Relaxed structures: F-43m YPtSb(110) on Fm-3m NaI(100)

2 cells of YPtSb(110) on 3 of NaI(100), with [1-10] along [011]; the film is strained by +3.1% and −2.8% in the plane and +0.1% along its normal. The learned potential PET-MAD placed the film on the substrate, for up to three pairs of terminations. DFT then relaxed up to 6 Å on each side of the interface, with the rest of the substrate held and the rest of the film rigid, and the same atoms of each slab alone.

The interface (18 I, 18 Na, 20 Pt, 20 Sb and 20 Y atoms), relaxed in r2SCAN+rVV10:
96
Lattice="4.512 0 0 0 13.5359 0 0 0 53.76" pbc="T T F"
I 0.006 -0.001 6.657
I 0.006 4.511 6.657
I 0.006 9.023 6.657
Na 2.263 2.256 6.83
Na 2.263 6.768 6.83
Na 2.263 11.28 6.83
Na 0.012 0.005 9.867
I 2.259 2.257 9.932
Na 0.012 4.517 9.867
I 2.259 6.769 9.932
Na 0.012 9.028 9.867
I 2.259 11.281 9.932
I 0 0 13.089
Na 2.256 2.256 13.089
I 0 4.512 13.089
Na 2.256 6.768 13.089
I 0 9.024 13.089
Na 2.256 11.28 13.089
Na 0 0 16.28
I 2.256 2.256 16.28
Na 0 4.512 16.28
I 2.256 6.768 16.28
Na 0 9.024 16.28
I 2.256 11.28 16.28
Na 2.296 6.704 19.276
I 0.055 9.137 19.415
I 0.056 4.397 19.467
Na 2.3 11.339 19.51
Na 2.302 2.228 19.59
I 0.034 13.523 19.977
I 2.427 6.761 22.188
Na 0.183 8.66 22.522
Na 0.178 5.029 22.977
I 2.461 2.93 23.588
I 2.468 10.453 23.64
Na 2.554 13.418 23.897
Sb 0.26 6.582 25.977
Y 0.264 3.26 26.121
Y 0.259 10.043 26.093
Sb 0.269 13.379 26.108
Pt 2.523 1.541 26.41
Pt 2.516 8.296 26.352
Pt 0.266 4.85 28.439
Y 2.521 6.608 28.42
Sb 2.52 9.993 28.435
Pt 0.266 11.6 28.437
Sb 2.522 3.253 28.465
Y 2.523 13.358 28.472
Pt 2.521 1.52 30.768
Y 0.266 3.238 30.768
Sb 0.265 6.593 30.769
Pt 2.521 8.288 30.768
Y 0.266 10.006 30.768
Sb 0.265 13.361 30.769
Sb 2.521 3.209 33.093
Pt 0.265 4.904 33.091
Y 2.522 6.622 33.092
Sb 2.521 9.976 33.093
Pt 0.265 11.672 33.091
Y 2.522 13.39 33.092
Pt 2.521 1.52 35.414
Y 0.266 3.238 35.415
Sb 0.265 6.593 35.416
Pt 2.521 8.288 35.414
Y 0.266 10.006 35.415
Sb 0.265 13.361 35.416
Sb 2.521 3.209 37.739
Pt 0.265 4.904 37.738
Y 2.522 6.622 37.739
Sb 2.521 9.976 37.739
Pt 0.265 11.672 37.738
Y 2.522 13.39 37.739
Pt 2.521 1.52 40.061
Y 0.266 3.238 40.062
Sb 0.265 6.593 40.063
Pt 2.521 8.288 40.061
Y 0.266 10.006 40.062
Sb 0.265 13.361 40.063
Sb 2.521 3.209 42.386
Pt 0.265 4.904 42.384
Y 2.522 6.622 42.385
Sb 2.521 9.976 42.386
Pt 0.265 11.672 42.384
Y 2.522 13.39 42.385
Pt 2.519 1.478 44.739
Y 0.265 3.205 44.698
Sb 0.265 6.606 44.699
Pt 2.519 8.246 44.739
Y 0.265 9.973 44.698
Sb 0.265 13.374 44.699
Pt 0.261 4.894 46.81
Pt 0.261 11.662 46.81
Y 2.52 6.624 47.033
Y 2.52 13.392 47.033
Sb 2.521 3.218 47.132
Sb 2.521 9.986 47.132

The strained slab of F-43m YPtSb(110) alone (20 Pt, 20 Sb and 20 Y atoms), relaxed in r2SCAN+rVV10:
60
Lattice="4.512 0 0 0 13.5359 0 0 0 34.56" pbc="T T F"
Sb 0.286 6.609 6.712
Sb 0.286 13.377 6.712
Y 0.287 3.255 6.833
Y 0.287 10.023 6.833
Pt 2.542 1.557 7.075
Pt 2.542 8.325 7.075
Sb 2.543 3.247 9.148
Y 2.543 6.598 9.135
Sb 2.543 10.015 9.148
Y 2.543 13.366 9.135
Pt 0.287 4.841 9.156
Pt 0.287 11.609 9.156
Pt 2.542 1.52 11.471
Y 0.287 3.237 11.472
Sb 0.286 6.592 11.472
Pt 2.542 8.288 11.471
Y 0.287 10.005 11.472
Sb 0.286 13.36 11.472
Sb 2.542 3.208 13.796
Pt 0.286 4.904 13.794
Y 2.543 6.621 13.795
Sb 2.542 9.976 13.796
Pt 0.286 11.672 13.794
Y 2.543 13.389 13.795
Pt 2.542 1.52 16.117
Y 0.287 3.237 16.118
Sb 0.286 6.592 16.119
Pt 2.542 8.288 16.117
Y 0.287 10.005 16.118
Sb 0.286 13.36 16.119
Sb 2.542 3.208 18.442
Pt 0.286 4.904 18.441
Y 2.543 6.621 18.442
Sb 2.542 9.976 18.442
Pt 0.286 11.672 18.441
Y 2.543 13.389 18.442
Pt 2.542 1.52 20.764
Y 0.287 3.237 20.765
Sb 0.286 6.592 20.766
Pt 2.542 8.288 20.764
Y 0.287 10.005 20.765
Sb 0.286 13.36 20.766
Sb 2.542 3.208 23.089
Pt 0.286 4.904 23.087
Y 2.543 6.621 23.088
Sb 2.542 9.976 23.089
Pt 0.286 11.672 23.087
Y 2.543 13.389 23.088
Pt 2.54 1.477 25.442
Y 0.286 3.204 25.401
Sb 0.286 6.605 25.402
Pt 2.54 8.245 25.442
Y 0.286 9.972 25.401
Sb 0.286 13.373 25.402
Pt 0.283 4.893 27.513
Pt 0.283 11.661 27.513
Y 2.541 6.623 27.736
Y 2.541 13.391 27.736
Sb 2.542 3.217 27.835
Sb 2.542 9.985 27.835
